Relaxed structures: Pnma Pt2Ge3(100) on Fm-3m Ir(111)

2 cells of Pt2Ge3(100) on 7 of Ir(111), with [010] along [2-31]; the film is strained by +4.4% and +0.1% in the plane and −1.9% along its normal. The learned potential PET-MAD placed the film on the substrate, for up to three pairs of terminations. DFT then relaxed up to 6 Å on each side of the interface, with the rest of the substrate held and the rest of the film rigid, and the same atoms of each slab alone.

The interface (24 Ge, 42 Ir and 16 Pt atoms), relaxed in r2SCAN+rVV10:
82
Lattice="-1.355 7.0409 0 -5.4201 -4.694 0 0 0 40.96" pbc="T T F"
Ir -5.416 -1.566 6.665
Ir -2.706 -1.566 6.665
Ir -4.061 0.781 6.665
Ir -1.351 0.781 6.665
Ir -5.416 3.128 6.665
Ir -2.706 3.128 6.665
Ir -1.351 5.475 6.665
Ir -5.417 -3.131 8.829
Ir -4.062 -0.784 8.829
Ir -1.352 -0.784 8.829
Ir -5.417 1.563 8.829
Ir -2.707 1.563 8.829
Ir -4.062 3.91 8.829
Ir -1.352 3.91 8.829
Ir -4.065 -2.347 11.031
Ir -5.42 0 11.031
Ir -2.71 0 11.031
Ir 0 0 11.031
Ir -4.065 2.347 11.031
Ir -1.355 2.347 11.031
Ir -2.71 4.694 11.031
Ir -5.422 3.133 13.244
Ir -5.414 -1.567 13.265
Ir -2.71 -1.564 13.258
Ir -4.061 0.786 13.254
Ir -1.346 0.777 13.256
Ir -2.711 3.131 13.255
Ir -1.348 5.478 13.255
Ir -5.424 1.572 15.447
Ir -2.7 1.554 15.449
Ir -5.427 -3.134 15.473
Ir -4.061 -0.78 15.463
Ir -1.354 -0.791 15.462
Ir -4.074 3.917 15.451
Ir -1.365 3.903 15.451
Ir -5.447 -0.007 17.604
Ir -4.043 2.356 17.604
Ir -4.077 -2.347 17.701
Ir -2.71 0.011 17.68
Ir -1.388 2.334 17.71
Ir -2.697 4.681 17.675
Ir -1.362 7.034 17.755
Ge -4.241 -0.523 19.607
Ge -5.178 3.026 19.629
Ge -2.15 5.715 19.842
Ge -1.548 2.007 20.132
Pt -5.382 1.098 21.244
Pt -4.641 -2.344 21.264
Pt -2.494 -0.088 21.34
Pt -3.292 3.425 21.434
Ge -0.316 0.326 22.445
Ge -1.059 3.833 22.404
Ge -3.544 1.525 23.032
Ge -2.865 -1.928 23.078
Pt -5.205 -2.397 24.033
Pt -5.871 1.094 24.039
Ge -2.026 1.845 25.024
Ge -2.703 5.366 25.024
Ge -4.73 -0.5 25.557
Ge -5.408 3.02 25.557
Pt -2.47 -0.076 26.559
Pt -3.148 3.444 26.559
Ge -0.127 0.36 27.536
Ge -0.805 3.88 27.536
Ge -2.983 -2.007 28.166
Ge -3.66 1.513 28.166
Pt -5.239 -2.443 29.19
Pt -5.916 1.078 29.19
Pt -1.904 0.031 29.422
Pt -2.581 3.551 29.422
Ge -4.17 -0.407 30.419
Ge -4.848 3.113 30.419
Ge -1.598 1.914 31.063
Ge -2.275 5.435 31.063
Pt -4.692 -2.333 32.069
Pt -5.37 1.187 32.069
Ge -2.441 -1.907 33.027
Ge -3.119 1.614 33.027
Ge -5.081 -4.234 33.614
Ge -5.759 -0.714 33.614
Pt -1.89 0.025 34.303
Pt -2.568 3.545 34.303

The strained slab of Pnma Pt2Ge3(100) alone (24 Ge and 16 Pt atoms), relaxed in r2SCAN+rVV10:
40
Lattice="-1.355 7.0409 0 -5.4201 -4.694 0 0 0 28" pbc="T T F"
Ge -5.041 3.109 6.543
Ge -4.375 -0.414 6.556
Ge -1.577 1.945 7.39
Ge -2.255 5.469 7.389
Pt -4.635 -2.302 8.235
Pt -5.315 1.235 8.234
Pt -2.63 -0.084 8.41
Pt -3.304 3.438 8.408
Ge -0.345 0.357 9.528
Ge -1.015 3.878 9.519
Ge -2.953 -1.971 10.134
Ge -3.63 1.552 10.134
Pt -5.249 -2.414 11.127
Pt -5.926 1.103 11.127
Ge -2.065 1.846 12.106
Ge -2.743 5.367 12.106
Ge -4.77 -0.499 12.639
Ge -5.447 3.021 12.639
Pt -2.51 -0.075 13.641
Pt -3.188 3.445 13.641
Ge -0.167 0.361 14.617
Ge -0.844 3.881 14.617
Ge -3.022 -2.006 15.248
Ge -3.7 1.514 15.248
Pt -5.278 -2.442 16.271
Pt -5.956 1.079 16.271
Pt -1.943 0.032 16.504
Pt -2.621 3.552 16.504
Ge -4.21 -0.406 17.5
Ge -4.887 3.114 17.5
Ge -1.637 1.915 18.145
Ge -2.315 5.436 18.145
Pt -4.732 -2.332 19.15
Pt -5.409 1.188 19.15
Ge -2.481 -1.905 20.108
Ge -3.158 1.615 20.108
Ge -5.121 -4.233 20.696
Ge -5.798 -0.712 20.696
Pt -1.93 0.025 21.385
Pt -2.607 3.546 21.385

The interface (24 Ge, 42 Ir and 16 Pt atoms), relaxed in r2SCAN+rVV10:
82
Lattice="-1.355 7.0409 0 -5.4201 -4.694 0 0 0 40.96" pbc="T T F"
Ir -5.416 -1.566 6.64
Ir -2.706 -1.566 6.64
Ir -4.061 0.781 6.64
Ir -1.351 0.781 6.64
Ir -5.416 3.128 6.64
Ir -2.706 3.128 6.64
Ir -1.351 5.475 6.64
Ir -5.417 -3.131 8.805
Ir -4.062 -0.784 8.805
Ir -1.352 -0.784 8.805
Ir -5.417 1.563 8.805
Ir -2.707 1.563 8.805
Ir -4.062 3.91 8.805
Ir -1.352 3.91 8.805
Ir -4.065 -2.347 11.006
Ir -5.42 0 11.006
Ir -2.71 0 11.006
Ir 0 0 11.006
Ir -4.065 2.347 11.006
Ir -1.355 2.347 11.006
Ir -2.71 4.694 11.006
Ir -5.411 -1.562 13.223
Ir -2.695 -1.577 13.228
Ir -4.059 0.78 13.225
Ir -1.353 0.783 13.246
Ir -5.409 3.127 13.232
Ir -2.704 3.125 13.24
Ir -1.352 5.477 13.225
Ir -5.415 -3.131 15.418
Ir -4.055 -0.794 15.428
Ir -5.42 1.559 15.42
Ir -2.726 1.568 15.443
Ir -1.367 3.907 15.443
Ir -1.355 -0.787 15.457
Ir -4.051 3.909 15.477
Ir -5.398 -0.023 17.536
Ir -5.422 -4.67 17.58
Ir -4.066 -2.351 17.605
Ir -2.728 -0.011 17.643
Ir -1.359 2.364 17.608
Ir -4.067 2.336 17.73
Ir -2.728 4.71 17.803
Ge -2.532 1.505 19.694
Pt -5.369 -2.864 19.827
Pt -6.129 0.992 19.755
Ge -2.94 4.928 20.266
Ge -4.789 -0.749 20.81
Ge -5.262 2.785 21.04
Pt -2.505 -0.245 21.667
Pt -2.994 2.919 21.776
Ge -0.152 0.026 22.799
Ge -0.738 3.521 22.824
Ge -2.877 -2.307 23.309
Ge -3.622 1.156 23.494
Pt -5.9 0.744 24.444
Pt -5.156 -2.782 24.458
Pt -1.845 -0.313 24.653
Pt -2.523 3.208 24.653
Ge -4.104 -0.747 25.678
Ge -4.782 2.773 25.678
Ge -1.535 1.578 26.308
Ge -2.213 5.098 26.308
Pt -4.616 -2.679 27.284
Pt -5.294 0.842 27.284
Ge -3.031 1.27 28.283
Ge -3.709 4.791 28.283
Ge -5.741 -1.077 28.82
Ge -6.419 2.444 28.82
Pt -1.899 -0.333 29.804
Pt -2.576 3.187 29.804
Ge -4.226 -0.78 30.8
Ge -4.904 2.74 30.8
Ge -1.385 1.595 31.419
Ge -2.063 5.116 31.419
Pt -4.565 -2.668 32.503
Pt -5.243 0.853 32.503
Pt -2.504 -0.441 32.657
Pt -3.182 3.08 32.657
Ge -0.171 0.003 33.6
Ge -0.848 3.524 33.6
Ge -2.808 -2.327 34.308
Ge -3.485 1.193 34.308

The strained slab of Pnma Pt2Ge3(100) alone (24 Ge and 16 Pt atoms), relaxed in r2SCAN+rVV10:
40
Lattice="-1.355 7.0409 0 -5.4201 -4.694 0 0 0 28" pbc="T T F"
Pt -5.044 -2.769 6.579
Pt -5.895 0.733 6.625
Ge -1.908 1.476 7.074
Ge -2.629 4.982 7.558
Ge -4.624 -0.845 7.907
Ge -5.287 2.655 7.915
Pt -2.385 -0.245 8.824
Pt -2.987 2.89 8.83
Ge -0.043 0.05 9.87
Ge -0.709 3.505 9.861
Ge -2.849 -2.353 10.421
Ge -3.586 1.154 10.581
Pt -5.133 -2.788 11.522
Pt -5.857 0.717 11.509
Pt -1.806 -0.327 11.736
Pt -2.484 3.193 11.736
Ge -4.065 -0.761 12.76
Ge -4.743 2.759 12.76
Ge -1.496 1.564 13.391
Ge -2.174 5.084 13.391
Pt -4.577 -2.693 14.367
Pt -5.255 0.828 14.367
Ge -2.992 1.256 15.366
Ge -3.67 4.777 15.366
Ge -5.702 -1.091 15.903
Ge -6.38 2.43 15.903
Pt -1.86 -0.348 16.887
Pt -2.537 3.173 16.887
Ge -4.187 -0.794 17.883
Ge -4.865 2.726 17.883
Ge -1.346 1.581 18.502
Ge -2.023 5.102 18.502
Pt -4.526 -2.682 19.585
Pt -5.204 0.839 19.585
Pt -2.465 -0.455 19.739
Pt -3.143 3.066 19.739
Ge -0.131 -0.011 20.683
Ge -0.809 3.51 20.683
Ge -2.769 -2.341 21.391
Ge -3.446 1.179 21.391
